Relaxed point defects in HoWO4Br (P-1)

Each is one defect in a periodic cell, named by the atoms that it adds and removes. Nearby atoms may have rearranged, and its site needn't be the most stable one. Unless it was free, the lattice is the bulk crystal's, which may come from another functional.

W in place of one Ho atom (Br8Ho7O32W9, charge +2, atomic moments summing to 1 μB), loosely relaxed in r2SCAN:
56
Lattice="-6.347 -7.1408 -0.0525 -7.5229 7.2316 0.0925 3.3944 2.7327 -9.912" pbc="T T T"
Br -1.613 4.783 -9.661
Br -8.63 4.648 -9.606
O -4.924 4.507 -9.412
O -4.101 -2.596 -9.335
W -9.348 1.227 -8.588
W -2.421 0.941 -8.491
O -3.712 6.85 -7.95
O -2.952 -0.721 -7.927
O -7.751 1.424 -7.885
O -3.553 2.247 -7.863
O -10.471 2.582 -7.904
O -0.831 1.278 -7.829
W -3.093 -2.681 -7.647
Ho -3.657 4.569 -7.566
Ho 1.336 1.331 -7.25
O -5.103 -3.505 -7.221
Ho -5.653 1.363 -7.193
O -6.009 -0.831 -6.987
O -5.875 3.613 -6.939
O -6.578 6.376 -6.85
O -8.781 4.482 -6.735
O -1.63 4.357 -6.505
W -6.284 -2.407 -6.276
W -7.068 4.797 -6.243
O -3.484 -2.321 -5.811
O -4.171 5.079 -5.442
Br -10.47 1.244 -5.169
Br -3.514 0.722 -5.105
Br -0.039 1.808 -4.83
Br -6.878 1.483 -4.653
O -5.963 -2.15 -4.512
O -7.02 4.861 -4.479
W -3.65 -1.911 -3.917
W -4.103 5.179 -3.67
O -1.994 -1.621 -3.427
O -8.775 -1.606 -3.268
O -3.949 -3.505 -3.227
O -4.536 3.576 -3.044
O -5.324 6.349 -2.946
O -4.633 -0.839 -2.775
Ho -11.825 1.5 -2.751
Ho -4.853 1.413 -2.54
Ho -6.757 -1.72 -2.306
Ho -7.445 5.448 -2.315
O 0.021 0.471 -1.994
O -6.835 -3.946 -1.912
O -9.793 1.365 -1.925
O -2.704 1.464 -1.868
O -6.93 0.49 -1.788
O -7.647 3.301 -1.843
W -8.185 1.712 -1.259
W -1.097 1.677 -1.203
O -6.241 5.551 -0.371
O -5.629 -1.754 -0.319
Br -1.968 -1.488 -0.204
Br -8.811 -1.981 -0.071
